Relaxed surfaces of NaW3Re4Al4O27 (Pc)

Miller indices refer to the conventional cell with roughly a = 36.1 Å, b = 5.4 Å, c = 5.2 Å, beta = 89.9°. A slab's termination, or an adsorbate's site, needn't be the most stable one. Unless it was free, the lattice is the bulk crystal's, which may come from another functional.

A (100) slab (8 Al, 2 Na, 54 O, 8 Re and 6 W atoms), relaxed in r2SCAN with the first 52 atoms held:
78
Lattice="5.2253 0 0 0 5.3758 0 0 0 48.9758" pbc="T T F"
O 5.013 0.243 13.053
O 2.4 5.133 13.053
W 1.348 1.345 13.188
O 2.901 2.439 13.234
O 0.289 2.937 13.234
W 3.961 4.031 13.188
O 1.311 1.204 15.067
O 3.923 4.172 15.067
Al 1.123 0.856 16.714
Al 3.735 4.519 16.714
O 4.616 0.636 17.198
O 2.003 4.74 17.198
O 2.011 2.056 17.713
O 4.623 3.32 17.713
Al 3.74 1.832 18.238
Al 1.128 3.544 18.238
O 3.951 1.494 19.862
O 1.338 3.882 19.862
Al 3.755 1.828 21.505
Al 1.142 3.548 21.505
O 2.016 2.046 21.977
O 4.629 3.33 21.977
O 4.638 0.634 22.523
O 2.026 4.742 22.523
Al 1.145 0.861 23.033
Al 3.757 4.514 23.033
O 1.409 1.265 24.638
O 4.022 4.11 24.638
W 1.635 1.308 26.533
O 3.031 2.427 26.484
O 0.418 2.949 26.484
W 4.248 4.068 26.533
O 5.126 0.258 26.579
O 2.514 5.117 26.579
O 1.431 1.391 28.406
O 4.043 3.984 28.406
O 0.072 0.019 30.263
Re 1.387 1.346 30.293
O 0.104 2.699 30.308
O 2.716 2.676 30.308
Re 4 4.03 30.293
O 2.684 5.356 30.263
O 1.407 1.325 32.157
O 4.02 4.051 32.157
O 0.101 0.004 34.038
Re 1.413 1.343 34.024
O 0.11 2.693 34.024
O 2.723 2.683 34.024
Re 4.025 4.033 34.024
O 2.714 5.372 34.038
O 1.41 1.345 35.915
O 4.022 4.031 35.915
O 1.313 1.219 7.306
O 3.925 4.157 7.306
W 1.323 1.333 8.983
W 3.935 4.043 8.983
O 2.834 2.503 9.256
O 0.221 2.872 9.256
O 5.095 0.168 9.423
O 2.482 5.208 9.423
Na 3.92 1.374 11.122
Na 1.307 4.002 11.122
O 1.354 1.471 11.343
O 3.966 3.905 11.343
O 0.099 0.003 37.795
Re 1.408 1.344 37.759
O 0.105 2.691 37.796
O 2.718 2.685 37.796
Re 4.021 4.032 37.759
O 2.712 5.373 37.795
O 1.408 1.343 39.679
O 4.02 4.033 39.679
Re 1.407 1.344 41.472
Re 4.019 4.032 41.472
O 0.096 0.005 41.67
O 0.105 2.692 41.669
O 2.718 2.683 41.669
O 2.709 5.371 41.67

A (100) slab (8 Al, 2 Na, 54 O, 8 Re and 6 W atoms), relaxed in r2SCAN with the first 52 atoms held:
78
Lattice="5.2253 0 0 0 5.3758 0 0 0 49.1451" pbc="T T F"
Al 1.123 0.856 12.917
Al 3.735 4.519 12.917
O 4.616 0.636 13.401
O 2.003 4.74 13.401
O 2.011 2.056 13.916
O 4.623 3.32 13.916
Al 3.74 1.832 14.44
Al 1.128 3.544 14.44
O 3.951 1.494 16.064
O 1.338 3.882 16.064
Al 3.755 1.828 17.708
Al 1.142 3.548 17.708
O 2.016 2.046 18.179
O 4.629 3.33 18.179
O 4.638 0.634 18.725
O 2.026 4.742 18.725
Al 1.145 0.861 19.235
Al 3.757 4.514 19.235
O 1.409 1.265 20.841
O 4.022 4.11 20.841
W 1.635 1.308 22.735
O 3.031 2.427 22.687
O 0.418 2.949 22.687
W 4.248 4.068 22.735
O 5.126 0.258 22.781
O 2.514 5.117 22.781
O 1.431 1.391 24.608
O 4.043 3.984 24.608
O 0.072 0.019 26.466
Re 1.387 1.346 26.495
O 0.104 2.699 26.511
O 2.716 2.676 26.511
Re 4 4.03 26.495
O 2.684 5.356 26.466
O 1.407 1.325 28.359
O 4.02 4.051 28.359
O 0.101 0.004 30.24
Re 1.413 1.343 30.227
O 0.11 2.693 30.227
O 2.723 2.683 30.227
Re 4.025 4.033 30.227
O 2.714 5.372 30.24
O 1.41 1.345 32.117
O 4.022 4.031 32.117
O 0.101 0.001 33.988
Re 1.409 1.345 33.976
O 0.104 2.689 33.977
O 2.717 2.687 33.977
Re 4.022 4.031 33.976
O 2.714 5.374 33.988
O 1.409 1.361 35.846
O 4.022 4.015 35.846
Na 4.287 1.477 7.489
Na 1.674 3.899 7.489
O 1.487 1.539 7.603
O 4.1 3.836 7.603
O 5.16 0.297 9.289
O 2.547 5.079 9.289
W 1.724 1.313 9.415
W 4.337 4.063 9.415
O 3.2 2.336 9.547
O 0.587 3.04 9.547
O 1.384 1.209 11.289
O 3.997 4.167 11.289
Re 1.407 1.345 37.677
Re 4.02 4.031 37.677
O 2.716 0.003 37.754
O 0.098 2.685 37.773
O 2.711 2.691 37.773
O 0.104 5.373 37.754
O 1.406 1.332 39.785
O 4.018 4.044 39.785
W 1.405 1.342 41.511
W 4.017 4.034 41.511
O 0.097 0.001 41.914
O 0.1 2.689 41.901
O 2.713 2.686 41.901
O 2.71 5.375 41.914
